Relaxed structures from a DFT study of Mo on Se's site beside a vacancy of Se in the same plane in free-standing monolayer 2H-MoSe2

They can include metastable forms and reference structures, such as a clean host or a free molecule. Learned potentials proposed many of the starting structures, and made any amorphous part.

A slab (Mo37Se70, charge -2, net moment 4 μB), relaxed in r2SCAN+rVV10:
107
Lattice="19.822 0 0 -9.911 17.1663 0 0 0 19" pbc="T T F"
Se 1.699 4.922 7.584
Se 3.332 7.712 7.841
Se -1.636 4.742 7.878
Se 5.031 4.766 7.874
Se -3.309 7.653 7.931
Se -0.017 7.655 7.865
Se 8.15 16.145 7.856
Se 0.143 1.868 7.968
Se 3.26 1.941 7.999
Se 6.6 1.91 8.03
Se 9.921 1.908 8.047
Se 13.239 1.911 8.032
Se 16.567 1.911 7.952
Se 14.861 4.74 7.956
Se 8.297 4.758 8.014
Se 11.584 4.757 8.036
Se 6.639 7.637 7.969
Se 9.942 7.619 8.026
Se 13.236 7.616 8.034
Se -4.951 10.498 8.042
Se -1.667 10.508 8.005
Se 1.631 10.529 7.954
Se 4.951 10.511 7.964
Se 8.274 10.489 8.005
Se 11.588 10.483 8.039
Se 6.564 13.323 7.973
Se 9.928 13.345 8.017
Se -0.028 13.378 8.031
Se 3.271 13.367 7.999
Se -8.194 16.174 7.968
Se 1.629 16.225 8.036
Se 4.92 16.215 7.997
Se -6.596 13.348 8.062
Se -3.319 13.37 8.062
Se -4.973 16.231 8.065
Se -1.674 16.229 8.065
Mo 0.118 5.592 9.385
Mo 3.314 5.735 9.382
Mo -1.473 2.848 9.533
Mo 1.658 3.301 9.497
Mo -3.283 5.726 9.525
Mo 1.652 8.567 9.536
Mo 9.839 16.983 9.511
Mo 4.911 2.926 9.609
Mo 14.942 2.86 9.649
Mo 6.606 5.727 9.617
Mo -1.644 8.547 9.602
Mo 4.951 8.587 9.586
Mo 3.289 11.439 9.631
Mo 6.59 11.433 9.643
Mo 4.938 14.296 9.647
Mo 8.203 14.285 9.615
Mo 6.626 17.157 9.605
Mo 3.285 0.017 9.706
Mo 6.578 0.023 9.716
Mo 9.905 0.009 9.709
Mo 13.212 0.002 9.677
Mo 8.257 2.87 9.687
Mo 11.587 2.859 9.696
Mo 9.928 5.715 9.686
Mo 13.256 5.697 9.674
Mo -4.918 8.567 9.669
Mo 8.268 8.578 9.655
Mo 11.583 8.572 9.69
Mo -6.597 11.437 9.71
Mo -3.297 11.443 9.695
Mo -0.002 11.443 9.653
Mo 9.916 11.436 9.672
Mo -8.259 14.323 9.683
Mo -4.962 14.323 9.727
Mo -1.664 14.315 9.713
Mo 1.638 14.31 9.681
Mo 0.65 1.618 11.076
Se 0.045 7.435 11.127
Se 16.726 1.939 11.234
Se 4.827 4.833 11.212
Se 3.252 7.532 11.16
Se 13.286 1.917 11.324
Se 6.54 1.975 11.316
Se 3.153 2.078 11.302
Se 8.23 4.788 11.321
Se 11.6 4.768 11.344
Se 15.006 4.756 11.286
Se -3.218 7.542 11.275
Se 6.576 7.63 11.274
Se 9.911 7.627 11.333
Se 13.259 7.606 11.329
Se -1.622 10.429 11.302
Se 1.649 10.422 11.262
Se -4.93 10.46 11.349
Se 4.929 10.457 11.28
Se 8.243 10.485 11.31
Se 11.56 10.482 11.347
Se 0.002 13.331 11.339
Se 3.298 13.332 11.31
Se 6.585 13.337 11.301
Se 9.87 13.362 11.298
Se 1.66 16.214 11.347
Se 4.982 16.221 11.292
Se 8.234 16.202 11.269
Se 9.915 1.925 11.353
Se -0.195 4.036 11.416
Se -3.305 13.344 11.369
Se -6.627 13.357 11.362
Se -1.668 16.233 11.366
Se -8.324 16.274 11.379
Se -4.984 16.251 11.384

A slab (Mo37Se70, charge -2, net moment 2 μB), relaxed in r2SCAN+rVV10:
107
Lattice="19.822 0 0 -9.911 17.1663 0 0 0 19" pbc="T T F"
Se 1.722 4.936 7.59
Se -1.669 4.805 7.717
Se 3.353 7.74 7.828
Se 14.833 4.745 7.918
Se 5.071 4.785 7.854
Se -3.331 7.643 7.907
Se -0.009 7.65 7.855
Se 8.122 16.136 7.906
Se 3.278 1.941 8.005
Se 6.623 1.906 8.005
Se 9.925 1.898 8.026
Se 13.223 1.888 8.01
Se 16.607 1.909 8.018
Se 8.311 4.764 7.998
Se 11.576 4.759 8.014
Se 9.938 7.63 8.024
Se 13.218 7.629 8.011
Se 6.648 7.655 7.974
Se -4.965 10.505 8.03
Se -1.672 10.507 7.98
Se 1.635 10.528 7.954
Se 4.954 10.524 7.981
Se 8.27 10.502 8.029
Se 6.553 13.32 8.012
Se -0.026 13.367 8.03
Se 3.277 13.368 8.019
Se -8.223 16.189 8.007
Se -1.669 16.218 8.05
Se 1.635 16.211 8.037
Se 11.575 10.497 8.051
Se -6.615 13.356 8.073
Se -3.326 13.367 8.055
Se 9.91 13.357 8.061
Se -4.974 16.226 8.057
Se 4.939 16.22 8.051
Se 0.065 2.01 8.47
Mo 0.049 5.526 9.328
Mo 3.364 5.754 9.371
Mo 16.548 5.644 9.46
Mo 1.673 8.561 9.526
Mo 14.904 2.849 9.63
Mo 4.954 2.92 9.597
Mo 1.928 3.463 9.563
Mo 6.629 5.733 9.608
Mo 13.247 5.708 9.647
Mo -1.662 8.541 9.561
Mo -4.939 8.564 9.643
Mo 4.958 8.597 9.593
Mo -0.013 11.427 9.646
Mo 3.281 11.438 9.646
Mo 9.783 16.881 9.598
Mo 3.32 0.018 9.722
Mo 6.59 0.021 9.699
Mo 9.904 0.003 9.695
Mo 13.197 0.005 9.691
Mo 8.272 2.87 9.667
Mo 11.583 2.859 9.676
Mo -1.798 3.251 9.664
Mo 9.934 5.718 9.674
Mo 8.272 8.583 9.665
Mo 11.581 8.575 9.688
Mo -6.598 11.44 9.715
Mo -3.3 11.433 9.682
Mo 6.582 11.43 9.675
Mo 9.912 11.438 9.7
Mo -8.257 14.326 9.715
Mo -4.964 14.321 9.726
Mo -1.666 14.308 9.703
Mo 1.632 14.302 9.689
Mo 4.928 14.291 9.688
Mo 8.175 14.269 9.67
Mo 6.628 17.152 9.685
Mo 0.793 1.597 10.896
Se 0.025 7.386 11.06
Se 4.851 4.832 11.2
Se -3.227 7.486 11.207
Se 3.26 7.53 11.163
Se 9.918 1.923 11.335
Se 13.259 1.929 11.319
Se 6.576 1.971 11.303
Se 16.609 2.004 11.338
Se 8.244 4.785 11.31
Se 11.608 4.769 11.325
Se 15.006 4.752 11.259
Se 6.584 7.627 11.278
Se 9.918 7.621 11.333
Se 13.258 7.603 11.318
Se -4.924 10.446 11.34
Se -1.635 10.399 11.284
Se 1.633 10.404 11.261
Se 4.915 10.45 11.302
Se 8.243 10.477 11.335
Se -0.012 13.315 11.335
Se 3.276 13.322 11.334
Se 9.873 13.355 11.333
Se 4.947 16.223 11.335
Se 3.258 2.062 11.367
Se 0.014 3.998 11.388
Se 11.567 10.475 11.357
Se -3.303 13.331 11.359
Se 6.559 13.316 11.351
Se -6.616 13.352 11.377
Se -4.956 16.244 11.384
Se -1.665 16.228 11.353
Se 1.642 16.211 11.351
Se 8.195 16.166 11.361
Se -8.301 16.291 11.41

A slab (Mo37Se70, charge -2, net moment 2 μB), relaxed in HSE06:
107
Lattice="19.6876 0 0 -9.8438 17.05 0 0 0 19" pbc="T T F"
Se 1.676 4.881 7.593
Se 5.012 4.739 7.846
Se 0.091 1.868 7.886
Se -1.652 4.698 7.856
Se 14.744 4.707 7.948
Se -3.289 7.603 7.924
Se -0.01 7.582 7.873
Se 3.313 7.641 7.852
Se 1.625 10.447 7.95
Se 8.111 16.056 7.868
Se 3.227 1.936 8.003
Se 6.561 1.896 8.011
Se 9.854 1.893 8.037
Se 13.145 1.898 8.028
Se 16.447 1.907 7.955
Se 8.241 4.727 8.005
Se 11.498 4.724 8.028
Se 6.598 7.586 7.962
Se 9.873 7.568 8.019
Se 13.141 7.566 8.027
Se -4.918 10.428 8.034
Se -1.65 10.429 8.001
Se 4.924 10.441 7.959
Se 8.22 10.42 8.002
Se 11.507 10.415 8.033
Se 6.534 13.244 7.978
Se -0.022 13.282 8.025
Se 3.256 13.275 7.996
Se 9.867 13.26 8.011
Se -8.13 16.08 7.976
Se 1.622 16.114 8.031
Se 4.89 16.109 7.992
Se -6.555 13.263 8.057
Se -3.293 13.278 8.053
Se -4.939 16.127 8.061
Se -1.658 16.117 8.056
Mo 0.065 5.509 9.381
Mo 3.317 5.646 9.354
Mo -1.461 2.829 9.525
Mo 1.535 3.245 9.468
Mo -3.276 5.685 9.512
Mo 1.648 8.502 9.528
Mo 9.803 16.947 9.494
Mo 16.421 0.002 9.596
Mo 14.829 2.845 9.64
Mo 4.894 2.929 9.57
Mo 6.559 5.685 9.6
Mo -1.635 8.482 9.591
Mo 4.926 8.529 9.572
Mo 8.215 8.521 9.643
Mo 0.004 11.36 9.641
Mo 3.272 11.359 9.619
Mo 6.551 11.361 9.633
Mo 4.911 14.206 9.637
Mo 8.173 14.201 9.608
Mo 3.26 0.022 9.702
Mo 6.537 0.022 9.698
Mo 9.839 0.009 9.693
Mo 13.124 0.002 9.666
Mo 8.201 2.848 9.668
Mo 11.503 2.84 9.683
Mo 9.858 5.679 9.672
Mo 13.155 5.659 9.66
Mo -4.888 8.51 9.653
Mo 11.501 8.517 9.676
Mo -6.554 11.362 9.695
Mo -3.274 11.364 9.68
Mo 9.85 11.365 9.661
Mo -8.21 14.232 9.676
Mo -4.927 14.228 9.711
Mo -1.649 14.216 9.697
Mo 1.631 14.212 9.669
Se 0.044 7.366 11.103
Se 3.243 7.449 11.124
Mo 0.678 1.62 11.151
Se 16.597 1.932 11.217
Se 4.794 4.791 11.207
Se 1.644 10.344 11.244
Se 8.195 16.121 11.232
Se 9.842 1.911 11.331
Se 13.187 1.904 11.307
Se 3.134 2.048 11.285
Se 6.489 1.967 11.285
Se 11.513 4.736 11.324
Se 14.886 4.73 11.269
Se 8.169 4.753 11.297
Se -3.204 7.493 11.255
Se 6.533 7.575 11.252
Se 9.843 7.576 11.314
Se 13.164 7.557 11.307
Se -4.897 10.389 11.326
Se -1.609 10.354 11.279
Se 4.899 10.385 11.262
Se 8.189 10.415 11.291
Se 11.481 10.412 11.328
Se 0.005 13.237 11.318
Se 3.282 13.24 11.29
Se -6.579 13.268 11.34
Se -3.279 13.252 11.345
Se 6.552 13.258 11.28
Se 9.804 13.273 11.288
Se -1.653 16.122 11.343
Se 1.649 16.103 11.326
Se 4.951 16.115 11.277
Se -0.191 3.993 11.407
Se -4.94 16.139 11.358
Se -8.257 16.173 11.356

A slab (Mo37Se70, charge -2, net moment 2 μB), relaxed in HSE06:
107
Lattice="19.6876 0 0 -9.8438 17.05 0 0 0 19" pbc="T T F"
Se 0.041 1.847 7.685
Se -1.659 4.797 7.655
Se 3.353 1.858 7.849
Se 16.339 1.858 7.798
Se 1.607 4.797 7.846
Se 14.745 4.742 7.889
Se -3.304 7.644 7.856
Se 0.011 7.593 7.909
Se -8.177 16.074 7.893
Se 8.189 16.067 7.895
Se 6.587 1.9 7.993
Se 9.852 1.901 8.026
Se 13.124 1.9 7.988
Se 8.188 4.743 8.04
Se 11.469 4.737 8.009
Se 4.895 4.754 8.002
Se 3.276 7.566 8.021
Se 9.824 7.575 8.039
Se 13.105 7.583 7.981
Se -4.931 10.443 7.975
Se 1.65 10.416 8.015
Se 8.187 10.409 8.044
Se 11.472 10.419 8.013
Se -1.629 10.46 7.959
Se 6.553 13.244 8.019
Se 9.835 13.245 7.991
Se -6.558 13.257 7.98
Se -3.264 13.272 7.986
Se 0.018 13.273 8.013
Se 3.283 13.251 8.034
Se -4.879 16.086 7.953
Se -1.615 16.108 8.007
Se 1.648 16.105 8.019
Se 4.909 16.086 7.983
Se 6.544 7.575 8.052
Se 4.914 10.405 8.053
Mo -1.557 2.886 9.246
Mo 1.617 2.829 9.38
Mo -3.206 5.723 9.405
Mo -0.003 0.05 9.462
Mo -0.157 5.636 9.452
Mo -1.651 8.524 9.55
Mo -6.554 17.044 9.547
Mo 6.568 -0.001 9.634
Mo 13.145 0.013 9.645
Mo 16.446 0.026 9.55
Mo 4.896 2.832 9.598
Mo 14.834 2.861 9.555
Mo 3.2 5.649 9.622
Mo 13.151 5.683 9.609
Mo -4.91 8.526 9.593
Mo 1.615 8.497 9.636
Mo -6.561 11.374 9.642
Mo -3.278 11.372 9.624
Mo -0.002 11.367 9.647
Mo -8.206 14.224 9.605
Mo -4.915 14.212 9.625
Mo 8.21 14.229 9.623
Mo 9.856 0.005 9.67
Mo 8.201 2.84 9.672
Mo 11.506 2.849 9.66
Mo 6.53 5.674 9.684
Mo 9.845 5.68 9.682
Mo 4.896 8.506 9.698
Mo 8.191 8.519 9.698
Mo 11.487 8.525 9.661
Mo 3.27 11.358 9.688
Mo 6.556 11.367 9.693
Mo 9.841 11.371 9.668
Mo -1.633 14.213 9.653
Mo 1.648 14.215 9.675
Mo 4.929 14.217 9.664
Se 16.685 2.017 11.112
Se 3.138 1.898 11.154
Se 1.333 4.561 11.184
Se 14.943 4.761 11.164
Se -3.224 7.493 11.186
Se -0.1 7.45 11.198
Se -8.254 16.21 11.186
Se 8.274 16.232 11.205
Se 6.515 1.893 11.283
Se 9.862 1.903 11.316
Se 13.224 1.934 11.262
Mo -0.183 2.269 11.262
Se 4.833 4.695 11.283
Se 8.189 4.728 11.326
Se 11.54 4.743 11.301
Se 3.209 7.515 11.304
Se 6.538 7.559 11.345
Se 9.858 7.575 11.329
Se 13.17 7.565 11.269
Se -4.906 10.4 11.269
Se -1.65 10.377 11.254
Se 1.606 10.38 11.307
Se 4.905 10.412 11.342
Se 8.207 10.429 11.336
Se 11.499 10.427 11.306
Se -6.573 13.292 11.273
Se -3.287 13.258 11.284
Se -0.003 13.255 11.307
Se 3.29 13.271 11.324
Se 6.587 13.302 11.31
Se 9.853 13.305 11.282
Se -4.953 16.121 11.252
Se -1.647 16.108 11.302
Se 1.669 16.122 11.314
Se 4.992 16.161 11.263

A slab (Mo37Se70, charge -2, net moment 4 μB), relaxed in HSE06:
107
Lattice="19.6876 0 0 -9.8438 17.05 0 0 0 19" pbc="T T F"
Se 1.691 4.889 7.604
Se 3.31 7.671 7.836
Se -1.625 4.711 7.878
Se 5.003 4.727 7.876
Se -3.284 7.606 7.929
Se -0.014 7.613 7.865
Se 8.096 16.031 7.86
Se 0.149 1.854 7.992
Se 3.234 1.928 8.011
Se 6.554 1.897 8.034
Se 9.854 1.895 8.047
Se 13.15 1.898 8.032
Se 16.453 1.898 7.954
Se 8.243 4.724 8.012
Se 11.506 4.723 8.033
Se 14.759 4.705 7.956
Se 6.596 7.584 7.967
Se 9.877 7.565 8.022
Se 13.148 7.563 8.031
Se -4.915 10.428 8.038
Se -1.654 10.44 8.003
Se 4.92 10.444 7.959
Se 8.221 10.416 8
Se 11.512 10.41 8.034
Se 1.621 10.465 7.951
Se 6.521 13.232 7.969
Se -0.026 13.291 8.028
Se 3.251 13.28 7.995
Se 9.864 13.252 8.016
Se -8.136 16.057 7.97
Se 1.619 16.118 8.034
Se 4.889 16.108 7.996
Se -6.548 13.255 8.059
Se -3.293 13.28 8.059
Se -4.937 16.12 8.065
Se -1.662 16.121 8.065
Mo 0.11 5.572 9.38
Mo 3.307 5.713 9.378
Mo -1.474 2.827 9.531
Mo 1.646 3.283 9.502
Mo -3.262 5.69 9.518
Mo 1.644 8.519 9.529
Mo 9.777 16.857 9.511
Mo 14.839 2.838 9.645
Mo 4.88 2.906 9.61
Mo 6.564 5.688 9.609
Mo -1.63 8.496 9.595
Mo 4.92 8.534 9.575
Mo 8.214 8.52 9.643
Mo 0 11.37 9.644
Mo 3.27 11.366 9.62
Mo 6.549 11.356 9.631
Mo 4.907 14.199 9.637
Mo 8.149 14.181 9.606
Mo 6.582 17.041 9.599
Mo 3.266 0.006 9.702
Mo 6.536 0.022 9.71
Mo 9.839 0.01 9.701
Mo 13.123 0.002 9.669
Mo 11.508 2.841 9.688
Mo 8.203 2.851 9.68
Mo 9.863 5.677 9.676
Mo 13.165 5.658 9.664
Mo -4.884 8.511 9.658
Mo 11.506 8.514 9.678
Mo -6.551 11.357 9.699
Mo -3.274 11.367 9.685
Mo 9.851 11.355 9.661
Mo -8.199 14.218 9.676
Mo -4.925 14.222 9.718
Mo -1.65 14.219 9.704
Mo 1.629 14.215 9.671
Mo 0.634 1.613 11.085
Se 0.048 7.401 11.116
Se 3.237 7.496 11.148
Se 16.606 1.921 11.225
Se 4.8 4.806 11.199
Se 1.641 10.36 11.246
Se 9.849 1.912 11.338
Se 13.194 1.903 11.311
Se 6.501 1.96 11.305
Se 3.142 2.055 11.298
Se 11.521 4.737 11.328
Se 14.899 4.726 11.272
Se 8.177 4.758 11.305
Se -3.198 7.498 11.26
Se 6.534 7.581 11.255
Se 9.846 7.576 11.315
Se 13.17 7.555 11.311
Se -4.896 10.388 11.331
Se -1.61 10.364 11.286
Se 4.899 10.39 11.262
Se 8.189 10.412 11.291
Se 11.483 10.408 11.329
Se 0.005 13.244 11.323
Se 3.279 13.243 11.293
Se 6.54 13.243 11.284
Se -6.577 13.261 11.347
Se 9.803 13.265 11.282
Se 1.65 16.104 11.332
Se 4.95 16.11 11.276
Se 8.174 16.081 11.255
Se -0.192 4.024 11.396
Se -3.279 13.252 11.353
Se -8.268 16.149 11.362
Se -4.946 16.134 11.371
Se -1.654 16.123 11.351

A slab (Mo37Se70, charge -2), relaxed in HSE06:
107
Lattice="19.6876 0 0 -9.8438 17.05 0 0 0 19" pbc="T T F"
Se 1.65 4.883 7.582
Se -1.662 4.697 7.756
Se 5.002 4.746 7.806
Se 3.304 7.627 7.832
Se 8.129 16.081 7.848
Se 0.092 1.902 7.861
Se 3.252 1.902 7.936
Se 16.478 1.937 7.926
Se 14.721 4.719 7.874
Se -3.305 7.606 7.857
Se -0.029 7.553 7.851
Se 6.584 7.589 7.934
Se -1.651 10.433 7.936
Se 1.627 10.425 7.924
Se 4.921 10.438 7.939
Se -8.13 16.073 7.932
Se 6.568 1.889 7.95
Se 9.854 1.891 7.976
Se 13.137 1.896 7.955
Se 8.23 4.731 7.954
Se 11.483 4.731 7.965
Se 9.856 7.575 7.973
Se 13.119 7.578 7.958
Se -4.927 10.43 7.975
Se 8.21 10.425 7.973
Se 11.493 10.422 7.989
Se -6.562 13.26 8.01
Se -3.288 13.272 7.996
Se -0.01 13.272 7.981
Se 3.269 13.273 7.967
Se 6.54 13.254 7.957
Se 9.86 13.267 7.981
Se -4.925 16.109 8.002
Se -1.645 16.107 7.996
Se 1.636 16.11 7.984
Se 4.921 16.128 7.97
Mo 3.312 5.619 9.338
Mo 1.649 3.228 9.43
Mo -0.001 5.456 9.356
Mo -3.272 5.667 9.401
Mo -1.423 2.927 9.495
Mo 4.894 2.912 9.512
Mo -1.666 8.494 9.526
Mo 1.636 8.477 9.505
Mo 9.831 16.963 9.468
Mo 6.549 0.011 9.636
Mo 9.845 0.008 9.636
Mo 13.13 0.018 9.62
Mo 16.452 0.039 9.573
Mo 8.202 2.847 9.61
Mo 11.501 2.842 9.618
Mo 14.798 2.868 9.566
Mo 6.552 5.678 9.563
Mo 9.85 5.68 9.62
Mo 13.141 5.673 9.588
Mo -4.905 8.508 9.585
Mo 4.917 8.522 9.551
Mo 8.206 8.521 9.61
Mo 11.489 8.521 9.625
Mo -0.005 11.35 9.597
Mo -6.557 11.361 9.646
Mo -3.275 11.36 9.621
Mo 3.268 11.356 9.593
Mo 6.55 11.366 9.61
Mo 9.845 11.369 9.628
Mo -8.206 14.231 9.64
Mo -1.644 14.211 9.642
Mo 1.637 14.211 9.627
Mo 4.918 14.218 9.611
Mo 8.182 14.219 9.584
Mo 3.278 -0.002 9.651
Mo -4.921 14.216 9.656
Mo 0.752 1.656 11.066
Se -0.014 7.348 11.055
Se 3.231 7.434 11.101
Se 13.184 1.923 11.25
Se 6.501 1.955 11.225
Se 16.589 2.019 11.16
Se 8.172 4.745 11.248
Se 4.8 4.762 11.174
Se 14.898 4.754 11.187
Se -3.218 7.454 11.174
Se 6.529 7.566 11.222
Se 13.158 7.557 11.247
Se -1.625 10.345 11.229
Se 1.63 10.333 11.209
Se 4.894 10.385 11.237
Se 4.961 16.145 11.238
Se 8.216 16.147 11.21
Se 9.847 1.913 11.269
Se 3.2 1.991 11.269
Se 11.516 4.737 11.262
Se 9.842 7.571 11.269
Se -4.895 10.378 11.268
Se 8.188 10.414 11.263
Se 11.482 10.41 11.283
Se -3.273 13.242 11.289
Se 0.004 13.233 11.269
Se 3.282 13.246 11.258
Se -6.569 13.261 11.295
Se 6.556 13.27 11.253
Se 9.811 13.277 11.257
Se -4.915 16.119 11.3
Se -1.644 16.118 11.285
Se 1.653 16.111 11.276
Se -8.23 16.174 11.318
Se -0.027 3.99 11.418

A slab (Mo37Se70, charge -2), relaxed in HSE06:
107
Lattice="19.6876 0 0 -9.8438 17.05 0 0 0 19" pbc="T T F"
Se 0.054 1.827 7.639
Se -1.643 4.837 7.674
Se 16.322 1.835 7.772
Se 1.629 4.783 7.835
Se 3.349 1.842 7.867
Se 14.727 4.732 7.883
Se 0.011 7.645 7.898
Se -3.302 7.651 7.876
Se -8.189 16.072 7.925
Se 8.203 16.064 7.915
Se 6.584 1.894 8.016
Se 9.851 1.897 8.046
Se 13.126 1.895 8.004
Se 4.905 4.743 8.01
Se 11.466 4.729 8.026
Se 3.281 7.556 8.034
Se 13.105 7.575 8
Se -4.932 10.444 7.995
Se 1.653 10.426 8.029
Se 11.474 10.411 8.036
Se -1.634 10.476 7.973
Se 6.558 13.239 8.036
Se 9.84 13.236 8.01
Se -6.561 13.256 8.006
Se -3.267 13.276 8.009
Se 0.018 13.278 8.032
Se -4.881 16.081 7.974
Se -1.617 16.108 8.03
Se 1.647 16.104 8.037
Se 4.91 16.08 7.993
Se 8.191 4.735 8.06
Se 6.548 7.567 8.068
Se 9.826 7.567 8.057
Se 4.917 10.401 8.067
Se 8.19 10.401 8.063
Se 3.285 13.252 8.051
Mo -1.548 2.873 9.203
Mo 1.568 2.809 9.37
Mo -3.246 5.687 9.4
Mo -0.098 5.685 9.431
Mo -0.008 0.083 9.486
Mo 16.454 0.018 9.556
Mo 4.89 2.832 9.615
Mo 14.853 2.861 9.553
Mo 3.209 5.619 9.624
Mo 13.152 5.667 9.624
Mo -4.913 8.524 9.607
Mo -1.649 8.545 9.563
Mo 1.614 8.5 9.642
Mo -3.279 11.377 9.644
Mo -4.918 14.213 9.65
Mo 8.218 14.224 9.64
Mo 11.474 14.22 9.629
Mo -6.559 17.034 9.568
Mo 9.857 0.003 9.691
Mo 13.151 0.007 9.659
Mo 8.2 2.834 9.694
Mo 11.507 2.844 9.678
Mo 6.53 5.665 9.701
Mo 9.845 5.673 9.702
Mo 4.9 8.499 9.71
Mo 8.193 8.51 9.717
Mo 11.486 8.515 9.681
Mo -6.561 11.371 9.664
Mo -0.002 11.373 9.664
Mo 3.276 11.358 9.703
Mo 6.559 11.361 9.709
Mo 9.842 11.364 9.689
Mo -1.634 14.214 9.676
Mo 1.65 14.215 9.693
Mo 4.935 14.215 9.679
Mo -3.28 17.046 9.658
Se 16.723 2.015 11.127
Mo -0.249 2.462 11.148
Se 3.115 1.895 11.153
Se 1.309 4.593 11.203
Se 14.947 4.742 11.188
Se -3.225 7.472 11.178
Se -0.095 7.468 11.205
Se -8.264 16.211 11.205
Se 8.275 16.226 11.216
Se 6.508 1.891 11.303
Se 9.865 1.9 11.337
Se 13.242 1.933 11.266
Se 4.833 4.687 11.301
Se 8.189 4.722 11.346
Se 11.542 4.735 11.321
Se 3.207 7.5 11.302
Se 13.175 7.553 11.283
Se -4.904 10.394 11.288
Se -1.651 10.386 11.273
Se 1.61 10.378 11.318
Se 11.5 10.418 11.327
Se -6.576 13.288 11.296
Se -3.288 13.259 11.307
Se 0 13.256 11.328
Se 3.295 13.271 11.34
Se 6.591 13.298 11.325
Se 9.851 13.297 11.306
Se -4.957 16.119 11.277
Se -1.646 16.108 11.324
Se 1.675 16.122 11.332
Se 5.002 16.161 11.274
Se 6.536 7.552 11.361
Se 9.859 7.568 11.35
Se 4.907 10.405 11.356
Se 8.207 10.421 11.354

A slab (Mo37Se70, charge +2), relaxed in HSE06:
107
Lattice="19.6876 0 0 -9.8438 17.05 0 0 0 19" pbc="T T F"
Se 0.019 1.865 7.591
Se -1.666 4.83 7.663
Se 16.339 1.853 7.803
Se 3.327 1.871 7.868
Se 1.618 4.789 7.868
Se 14.733 4.776 7.899
Se -3.32 7.602 7.897
Se 0.028 7.578 7.939
Se -8.166 16.069 7.893
Se 6.573 1.915 8.017
Se 9.847 1.912 8.05
Se 13.125 1.916 8.019
Se 11.453 4.752 8.037
Se 13.084 7.591 8.005
Se -4.934 10.428 7.993
Se -1.62 10.434 7.989
Se 11.454 10.42 8.04
Se -6.559 13.245 7.991
Se -3.251 13.256 7.999
Se 0.038 13.262 8.042
Se 9.817 13.252 8.026
Se -4.862 16.08 7.953
Se -1.602 16.109 8.024
Se 4.928 16.09 8.038
Se 8.199 16.107 7.968
Se 4.878 4.768 8.052
Se 8.172 4.756 8.076
Se 3.287 7.537 8.086
Se 6.537 7.578 8.103
Se 9.805 7.585 8.072
Se 1.671 10.406 8.059
Se 4.927 10.402 8.112
Se 8.178 10.414 8.092
Se 3.31 13.252 8.086
Se 6.578 13.262 8.086
Se 1.666 16.108 8.051
Mo -1.562 2.898 9.219
Mo 1.514 2.797 9.375
Mo 0.059 0.158 9.483
Mo -0.127 5.574 9.456
Mo -3.23 5.656 9.454
Mo -6.559 17.033 9.543
Mo 6.567 0.003 9.647
Mo 16.458 0.078 9.606
Mo 4.868 2.839 9.632
Mo 14.874 2.899 9.565
Mo 13.146 5.693 9.644
Mo -1.649 8.477 9.577
Mo 14.765 8.514 9.623
Mo -3.277 11.353 9.643
Mo -8.21 14.224 9.62
Mo -4.911 14.206 9.631
Mo 9.865 0.013 9.693
Mo 13.165 0.028 9.684
Mo 8.191 2.847 9.702
Mo 11.504 2.865 9.688
Mo 3.168 5.599 9.688
Mo 6.517 5.676 9.738
Mo 9.834 5.691 9.718
Mo 1.616 8.475 9.684
Mo 8.185 8.523 9.749
Mo 11.473 8.529 9.694
Mo 0.007 11.348 9.679
Mo 3.283 11.355 9.742
Mo 9.837 11.381 9.71
Mo 13.123 11.367 9.661
Mo -1.626 14.206 9.671
Mo 1.663 14.217 9.712
Mo 4.953 14.234 9.726
Mo 8.24 14.271 9.69
Mo 4.899 8.498 9.763
Mo 6.567 11.377 9.755
Mo -0.271 2.169 11.118
Se 3.105 1.879 11.158
Se 16.686 2.075 11.187
Se 14.911 4.762 11.209
Se -0.088 7.411 11.204
Se -3.244 7.478 11.197
Se -8.213 16.191 11.195
Se 6.505 1.888 11.308
Se 9.859 1.908 11.344
Se 13.237 1.964 11.281
Se 1.141 4.432 11.3
Se 4.824 4.677 11.336
Se 11.526 4.751 11.336
Se 13.152 7.576 11.308
Se -4.91 10.399 11.294
Se -1.652 10.353 11.279
Se 11.501 10.432 11.341
Se -0.002 13.25 11.335
Se -6.563 13.288 11.286
Se -3.285 13.25 11.298
Se 9.876 13.312 11.331
Se -4.948 16.115 11.257
Se -1.645 16.107 11.318
Se 1.674 16.133 11.346
Se 4.998 16.185 11.319
Se 8.307 16.312 11.277
Se 8.186 4.726 11.369
Se 3.202 7.492 11.358
Se 6.542 7.557 11.409
Se 9.854 7.579 11.376
Se 1.609 10.372 11.353
Se 4.913 10.414 11.404
Se 8.217 10.434 11.393
Se 3.297 13.278 11.376
Se 6.611 13.321 11.374
